Relaxed structures: P6222 NbGe2(0001) on P63/mmc Mg(0001)

3 cells of NbGe2(0001) on 7 of Mg(0001), with [01-10] along [5-4-10]; the film is strained by −3.2% and −3.2% in the plane and +1.7% along its normal. The learned potential PET-MAD placed the film on the substrate, for up to three pairs of terminations. DFT then relaxed up to 6 Å on each side of the interface, with the rest of the substrate held and the rest of the film rigid, and the same atoms of each slab alone.

The interface (36 Ge, 35 Mg and 18 Nb atoms), relaxed in r2SCAN+rVV10:
89
Lattice="-1.5709 8.1625 0 -6.2835 -5.4417 0 0 0 38.4" pbc="T T F"
Mg -6.283 -1.814 7.01
Mg -3.142 -1.814 7.01
Mg -4.713 0.907 7.01
Mg -1.571 0.907 7.01
Mg -6.283 3.628 7.01
Mg -3.142 3.628 7.01
Mg -1.571 6.349 7.01
Mg -6.282 -3.629 9.626
Mg -4.711 -0.908 9.626
Mg -1.57 -0.908 9.626
Mg -6.282 1.813 9.626
Mg -3.14 1.813 9.626
Mg -4.711 4.534 9.626
Mg -1.57 4.534 9.626
Mg -6.284 -1.814 12.223
Mg -3.142 -1.814 12.223
Mg -4.713 0.907 12.223
Mg -1.571 0.907 12.223
Mg -6.284 3.628 12.223
Mg -3.142 3.628 12.223
Mg -1.571 6.349 12.223
Mg -6.334 -3.611 14.817
Mg -4.764 -0.894 14.805
Mg -1.564 -0.902 14.797
Mg -6.287 1.812 14.772
Mg -3.185 1.813 14.804
Mg -4.725 4.537 14.765
Mg -1.604 4.564 14.79
Mg -3.133 -1.89 17.289
Mg -6.28 3.709 17.31
Mg -6.32 -1.778 17.423
Mg -1.706 0.888 17.429
Mg -3.149 3.574 17.371
Mg -1.463 6.372 17.438
Mg -4.736 0.876 17.468
Ge -4.334 4.557 19.636
Ge -5.293 -2.806 19.689
Ge -5.957 -0.038 19.763
Ge -3.677 1.829 19.762
Ge -2.261 6.276 19.938
Nb -3.241 -0.851 19.983
Ge -1.098 0.956 19.962
Nb -6.407 2.627 19.992
Nb -1.671 3.616 20.007
Ge -6.143 -5.027 22.207
Nb -4.03 -3.193 22.169
Ge -6.605 -2.27 22.172
Ge -1.926 -1.362 22.198
Ge -4.606 -0.487 22.154
Nb -7.173 0.436 22.241
Nb -2.468 1.34 22.244
Ge -5.033 2.269 22.155
Ge -3.031 4.044 22.168
Nb -6.394 -3.645 24.5
Ge -4.319 -1.819 24.456
Ge -6.89 -0.947 24.48
Ge -2.179 -0.04 24.489
Nb -4.82 0.889 24.488
Ge -7.459 1.815 24.489
Ge -2.749 2.724 24.481
Ge -5.319 3.599 24.458
Nb -3.244 5.423 24.498
Ge -5.352 -2.712 26.767
Nb -3.249 -0.926 26.769
Ge -5.857 -0.047 26.77
Ge -1.144 0.86 26.77
Ge -3.781 1.823 26.767
Nb -6.39 2.702 26.769
Nb -1.678 3.609 26.769
Ge -4.286 4.488 26.77
Ge -2.211 6.358 26.767
Nb -4.034 -3.19 29.013
Nb -7.176 0.438 29.013
Nb -2.463 1.345 29.013
Ge -6.143 -5.043 29.075
Ge -6.635 -2.244 29.075
Ge -1.922 -1.337 29.075
Ge -4.572 -0.509 29.075
Ge -5.064 2.291 29.075
Ge -3.001 4.026 29.075
Nb -6.391 -3.643 31.235
Nb -4.82 0.892 31.235
Nb -3.249 5.427 31.235
Ge -6.932 -0.882 31.45
Ge -2.22 0.025 31.45
Ge -5.361 3.653 31.45
Ge -4.277 -1.858 31.453
Ge -7.418 1.77 31.453
Ge -2.706 2.677 31.453

The strained slab of P6222 NbGe2(0001) alone (36 Ge and 18 Nb atoms), relaxed in r2SCAN+rVV10:
54
Lattice="-1.5709 8.1625 0 -6.2835 -5.4417 0 0 0 25.6" pbc="T T F"
Ge -1.564 1.008 6.657
Ge -1.811 6.189 6.658
Ge -5.399 -2.977 7.006
Ge -5.782 -0.119 6.986
Ge -3.864 1.902 6.983
Ge -4.292 4.734 6.988
Nb -3.274 -0.895 7.211
Nb -6.382 2.661 7.203
Nb -1.683 3.602 7.228
Ge -6.193 -5.025 9.321
Ge -1.889 -1.368 9.324
Ge -3.051 4.053 9.349
Nb -4.04 -3.196 9.443
Ge -6.606 -2.283 9.356
Ge -4.595 -0.497 9.376
Nb -7.187 0.416 9.356
Nb -2.468 1.351 9.356
Ge -5.061 2.268 9.373
Ge -6.899 -0.944 11.641
Ge -2.181 -0.037 11.622
Ge -7.473 1.805 11.622
Ge -2.756 2.714 11.638
Nb -6.39 -3.659 11.672
Ge -4.323 -1.816 11.67
Nb -4.827 0.885 11.675
Ge -5.331 3.585 11.669
Nb -3.264 5.427 11.673
Ge -5.36 -2.716 13.941
Nb -3.256 -0.93 13.942
Ge -5.865 -0.051 13.943
Ge -1.152 0.856 13.943
Ge -3.789 1.819 13.941
Nb -6.398 2.698 13.942
Nb -1.685 3.605 13.942
Ge -4.294 4.484 13.943
Ge -2.218 6.354 13.941
Ge -6.15 -5.048 16.249
Nb -4.042 -3.194 16.186
Ge -6.643 -2.248 16.249
Ge -1.93 -1.341 16.249
Ge -4.58 -0.513 16.249
Nb -7.183 0.434 16.186
Nb -2.471 1.341 16.186
Ge -5.072 2.286 16.249
Ge -3.009 4.022 16.249
Nb -6.398 -3.647 18.408
Nb -4.827 0.888 18.408
Nb -3.257 5.422 18.408
Ge -4.284 -1.862 18.626
Ge -6.94 -0.886 18.623
Ge -2.227 0.021 18.623
Ge -7.426 1.765 18.626
Ge -2.713 2.672 18.626
Ge -5.369 3.648 18.623
